Relaxed structures: PtGe2 on In2AsP(001)

The contact is strained to fit the semiconductor's face, in one or more orientations, and the learned potential PET-MAD chose the terminations. DFT then relaxed each cell, with the semiconductor's middle held.

A periodic cell with two interfaces (As9Ge20In18P9Pt10), relaxed in r2SCAN:
66
Lattice="4.2473 4.2479 0 -4.2473 4.2479 0 -2.1237 2.1105 41.2939" pbc="T T T"
As -2.124 4.248 1.5
As 2.124 4.248 1.5
In -2.124 2.124 3.049
In -2.124 6.372 3.049
P 0 2.124 4.501
P 0 6.372 4.501
In -4.247 4.248 5.954
In 0 4.248 5.954
As -2.124 4.248 7.501
As 2.124 4.248 7.501
In -2.066 2.089 9.06
In -2.183 6.406 9.061
P -0.001 6.366 10.426
P -0.001 2.118 10.612
In -3.877 4.11 12.007
In -0.372 4.373 12.007
As 2.122 4.24 13.065
Pt -2.124 4.24 14.092
Ge -1.261 2.018 14.313
Ge -2.988 6.462 14.313
Ge -0.21 5.146 15.474
Ge 0.208 7.582 15.474
Pt 2.122 4.24 15.644
Pt -2.125 4.24 17.023
Ge -1.233 1.941 17.132
Ge -3.018 6.539 17.133
Ge -0.191 5.141 18.417
Ge 0.187 7.588 18.416
Pt 2.122 4.24 18.508
Pt -2.126 4.24 19.91
Ge -1.233 1.924 19.991
Ge -3.019 6.557 19.991
Ge -0.195 5.133 21.318
Ge 0.191 7.596 21.318
Pt -2.126 8.488 21.395
Pt -2.126 4.241 22.802
Ge -1.226 1.928 22.884
Ge -3.026 6.553 22.885
Ge -0.178 5.135 24.182
Ge 0.173 7.595 24.182
Pt -2.126 8.489 24.276
Pt -2.125 4.24 25.675
Ge -1.222 1.902 25.815
Ge -3.029 6.578 25.815
Ge -0.109 5.093 27.028
Ge 0.106 7.635 27.029
Pt -2.125 8.488 27.196
P -2.126 4.24 28.124
In 2.268 6.057 29.217
In -2.268 6.67 29.217
As 0 6.361 30.686
As -4.247 6.361 30.9
In -0.028 4.306 32.34
In 0.028 8.416 32.34
P -2.124 4.234 33.793
P -2.124 8.482 33.793
In -2.124 6.358 35.246
In 2.124 6.358 35.246
As -4.247 6.358 36.793
As 0 6.358 36.793
In 0 4.234 38.341
In 0 8.482 38.341
P -2.124 4.234 39.794
P -2.124 8.482 39.794
In -2.124 2.11 41.247
In -2.124 6.358 41.247

A periodic cell with two interfaces (As10Ge20In19P11Pt13), relaxed in r2SCAN:
73
Lattice="4.2473 4.2479 0 -4.2473 4.2479 0 -1.2191 1.8503 44.9958" pbc="T T T"
As -2.124 4.248 1.5
As 2.124 4.248 1.5
In -2.124 6.372 3.049
In 2.124 6.372 3.049
P 0 2.124 4.501
P 0 6.372 4.501
In 0 4.248 5.954
In 0 8.496 5.954
As -2.124 4.248 7.501
As 2.124 4.248 7.501
In -2.093 6.373 9.013
In 2.114 6.373 9.096
P 0.077 2.176 10.482
P -0.057 6.31 10.537
In -0.111 8.518 11.857
In -0.089 4.175 12.159
P 2.087 5.212 13.263
Pt -2.3 3.315 13.484
As -2.207 5.513 14.528
As -0.359 7.218 14.642
Pt 0.293 2.68 15.603
Pt 2.415 4.74 15.564
Ge -1.299 4.275 16.547
Ge 0.83 6.311 16.614
Ge -0.286 1.088 17.388
Ge 1.849 3.248 17.458
Pt -2.912 3.748 18.395
Pt -0.823 5.867 18.472
Ge -1.306 2.157 19.443
Ge 0.763 4.266 19.481
Ge -0.238 7.46 20.346
Ge -2.397 5.311 20.37
Pt 2.39 4.809 21.346
Pt 0.253 2.676 21.372
Ge -1.345 4.284 22.36
Ge 0.785 6.406 22.368
Ge -4.528 5.347 23.271
Ge -2.405 7.469 23.265
Pt -2.93 3.744 24.278
Pt -0.8 5.87 24.269
Ge -1.321 2.149 25.281
Ge 0.796 4.263 25.276
Ge -2.409 5.364 26.148
Ge -0.279 7.468 26.167
Pt 0.252 2.683 27.185
Pt 2.371 4.82 27.232
Ge -1.34 4.31 28.114
Ge 0.783 6.442 28.206
Ge -4.527 5.362 29.096
Ge -2.421 7.461 29.095
Pt -0.781 5.834 30.037
Pt -2.885 3.785 30.065
P -1.097 2.488 30.89
P 0.554 4.007 30.96
In -2.567 5.707 32.094
In -0.239 7.456 32.233
In 2.799 5.538 33.286
As 0.574 6.099 34.448
As -3.424 6.089 34.541
In -3.318 3.919 36.035
In 0.897 3.993 36.05
P -1.219 3.974 37.495
P -1.219 8.222 37.495
In -1.219 1.85 38.948
In -1.219 6.098 38.948
As -3.343 6.098 40.495
As 0.905 6.098 40.495
In -3.343 3.974 42.043
In 0.905 3.974 42.043
P -1.219 3.974 43.496
P -1.219 8.222 43.496
In -1.219 1.85 44.949
In -1.219 6.098 44.949

A periodic cell with two interfaces (As20Ge41In41P16Pt25), relaxed in r2SCAN:
143
Lattice="8.4947 0 0 0 8.4958 0 0.755 3.9852 45.1777" pbc="T T T"
As 2.124 4.248 1.5
As 6.371 4.248 1.5
As 2.124 8.496 1.5
As 6.371 8.496 1.5
In 2.124 2.124 3.049
In 6.371 2.124 3.049
In 2.124 6.372 3.049
In 6.371 6.372 3.049
P 4.247 2.124 4.501
P 8.495 2.124 4.501
P 4.247 6.372 4.501
P 8.495 6.372 4.501
In 4.247 4.248 5.954
In 8.495 4.248 5.954
In 4.247 8.496 5.954
In 8.495 8.496 5.954
As 2.124 4.248 7.501
As 6.371 4.248 7.501
As 2.124 8.496 7.501
As 6.371 8.496 7.501
In 6.329 2.132 9.045
In 6.329 6.364 9.049
In 2.118 2.121 9.052
In 2.15 6.367 9.08
P 4.225 2.109 10.539
P 8.463 2.14 10.456
P 8.464 6.341 10.463
P 4.265 6.346 10.603
In 8.374 8.488 11.845
In 8.464 4.24 11.944
In 4.278 4.19 12.07
In 4.288 8.506 12.051
As 1.985 8.553 13.393
As 6.443 3.903 13.627
As 2.059 4.275 13.568
As 6.441 8.558 13.647
In 6.396 6.184 14.91
In 1.673 6.481 14.997
In 1.626 2.099 15.059
Pt 7.143 1.975 15.157
In 4.46 2.162 15.953
In 4.057 7.488 16.289
Ge 8.147 6.168 17.009
Ge 8.059 9.036 17.032
Ge 8.049 3.304 17.064
Pt 1.493 1.889 17.923
Pt 5.814 6.131 17.863
Pt 1.617 7.523 17.88
Pt 5.799 3.327 18.001
Pt 1.476 4.709 17.954
Pt 5.762 8.974 17.953
Ge 3.435 3.297 18.739
Ge 3.474 6.036 18.812
Ge 3.416 9.032 18.819
Ge 6.534 7.518 19.841
Ge 6.528 1.888 19.893
Ge 6.534 4.759 19.87
Ge 0.477 1.871 20.195
Ge 0.481 4.72 20.234
Ge 0.53 7.545 20.166
Ge 3.6 3.289 21.235
Ge 3.59 6.117 21.29
Ge 3.595 8.957 21.29
Pt 1.263 3.293 22.145
Pt 5.509 4.712 22.184
Pt 1.259 6.13 22.174
Pt 5.51 7.537 22.164
Pt 1.259 8.95 22.161
Pt 5.503 10.374 22.167
Ge 7.417 3.284 23.065
Ge 7.413 6.128 23.091
Ge 7.413 8.958 23.063
Ge 2.008 10.374 24.142
Ge 1.972 4.695 24.174
Ge 1.976 7.547 24.181
Ge 4.477 10.372 24.447
Ge 4.445 4.708 24.468
Ge 4.456 7.535 24.465
Ge 7.522 3.286 25.543
Ge 7.52 8.952 25.542
Ge 7.499 6.116 25.579
Pt 5.178 3.282 26.445
Pt 5.177 8.958 26.446
Pt 0.945 10.368 26.405
Pt 0.931 4.711 26.466
Pt 5.158 6.119 26.478
Pt 0.925 7.524 26.465
Ge 2.841 3.27 27.369
Ge 2.821 6.119 27.441
Ge 2.839 8.968 27.372
Ge 5.907 4.676 28.426
Ge 5.908 7.561 28.425
Ge 5.922 10.364 28.494
Ge 8.387 10.365 28.647
Ge 8.387 4.747 28.793
Ge 8.385 7.489 28.793
Ge 3.042 3.202 29.917
Ge 3.04 9.031 29.92
Ge 2.887 6.117 30.009
Pt 0.674 3.284 30.591
Pt 0.675 8.947 30.593
Pt 4.825 4.715 30.66
Pt 4.827 7.52 30.658
Pt 0.543 6.116 30.945
Pt 5.049 10.366 30.928
Ge 6.671 6.118 31.416
Ge 7.393 10.359 31.436
In 0.855 4.321 33.041
In 0.854 7.906 33.043
In 5.044 3.665 33.116
In 5.038 8.564 33.116
As 7.198 3.986 34.643
As 7.195 8.239 34.641
As 2.916 3.989 34.662
As 2.914 8.237 34.665
In 2.901 6.112 36.226
In 7.105 6.113 36.208
In 2.858 10.362 36.224
In 7.15 10.36 36.214
P 0.755 6.109 37.677
P 5.002 6.109 37.677
P 0.755 10.357 37.677
P 5.002 10.357 37.677
In 0.755 3.985 39.13
In 5.002 3.985 39.13
In 0.755 8.233 39.13
In 5.002 8.233 39.13
As 2.879 3.985 40.677
As 7.126 3.985 40.677
As 2.879 8.233 40.677
As 7.126 8.233 40.677
In 2.879 6.109 42.225
In 7.126 6.109 42.225
In 2.879 10.357 42.225
In 7.126 10.357 42.225
P 0.755 6.109 43.678
P 5.002 6.109 43.678
P 0.755 10.357 43.678
P 5.002 10.357 43.678
In 0.755 3.985 45.131
In 5.002 3.985 45.131
In 0.755 8.233 45.131
In 5.002 8.233 45.131

A periodic cell with two interfaces (As15Ge26In31P12Pt17), relaxed in r2SCAN:
101
Lattice="4.2473 4.2479 0 -8.4947 4.2479 0 -0.8922 0.8835 43.8363" pbc="T T T"
As -6.371 4.248 1.5
As -2.124 4.248 1.5
As 2.124 4.248 1.5
In -2.124 2.124 3.049
In -6.371 6.372 3.049
In -2.124 6.372 3.049
P 0 2.124 4.501
P -4.247 6.372 4.501
P 0 6.372 4.501
In -4.247 4.248 5.954
In 0 4.248 5.954
In -4.247 8.496 5.954
As -6.371 4.248 7.501
As -2.124 4.248 7.501
As 2.124 4.248 7.501
In -2.159 2.115 9.057
In -6.354 6.384 9.051
In -2.135 6.371 9.056
P -0.005 2.104 10.469
P -4.247 6.432 10.524
P -0.029 6.352 10.525
In -4.31 4.28 11.92
In -0.076 4.176 11.951
In -4.157 8.564 12.027
As 2.095 4.281 13.442
As -2.219 4.23 13.504
As -6.295 4.283 13.66
In -2.872 2.081 14.945
In -5.773 6.589 15.068
In -2.04 6.271 15.213
Ge -0.401 1.21 16.786
Pt -0.122 5.484 17.071
Pt -3.944 7.049 17.099
Pt -1.989 3.199 17.246
Pt -6.434 5.19 17.258
Pt 2.067 3.84 17.917
Ge -3.855 4.737 17.955
Ge -1.647 7.12 18.071
Ge -2.717 1.7 19
Ge -0.38 3.809 18.977
Ge -7.089 6.082 19.466
Ge -4.584 7.715 19.454
Ge -3.692 4.742 20.532
Ge -1.502 6.91 20.584
Pt -3.29 2.283 21.33
Pt -7.579 4.44 21.333
Pt -1.203 4.456 21.303
Pt -5.441 6.461 21.396
Ge -0.87 1.958 22.133
Ge 1.255 4.05 22.104
Ge -5.962 4.874 23.27
Ge -3.863 7.07 23.255
Ge -4.135 3.102 23.545
Ge -2.056 5.252 23.532
Ge 1.334 4.021 24.618
Ge -0.756 1.891 24.671
Pt -0.473 5.791 25.44
Pt -4.715 7.935 25.441
Pt -2.545 3.635 25.472
Pt -6.776 5.77 25.457
Ge -4.33 5.423 26.204
Ge -2.269 7.534 26.255
Ge -0.847 4.148 27.32
Ge -3.211 2.125 27.398
Ge 1.079 2.426 27.704
Ge 2.897 4.437 27.694
Ge -4.148 5.427 28.699
Ge -2.284 7.523 28.779
Pt -8.215 5.123 29.412
Pt -1.769 4.957 29.516
Pt -4.154 3.038 29.586
Pt -5.769 7.013 29.728
Ge -1.728 2.447 29.889
In 0.57 3.968 30.565
In -5.126 5.085 31.554
In -5.029 8.674 31.826
In -0.967 6.192 31.91
As -7.191 5.062 33.326
As 1.258 5.132 33.265
As -3.035 5.226 33.279
In -2.979 3.053 34.843
In 1.204 3.005 34.854
In -3.025 7.25 34.94
P -5.139 3.007 36.335
P -0.892 3.007 36.335
P -5.139 7.255 36.335
In -0.892 0.883 37.789
In -5.139 5.131 37.789
In -0.892 5.131 37.789
As -7.263 5.131 39.336
As -3.016 5.131 39.336
As 1.232 5.131 39.336
In -3.016 3.007 40.884
In 1.231 3.007 40.884
In -3.016 7.255 40.884
P -5.139 3.007 42.336
P -0.892 3.007 42.336
P -5.139 7.255 42.336
In -0.892 0.883 43.79
In -5.139 5.131 43.79
In -0.892 5.131 43.79
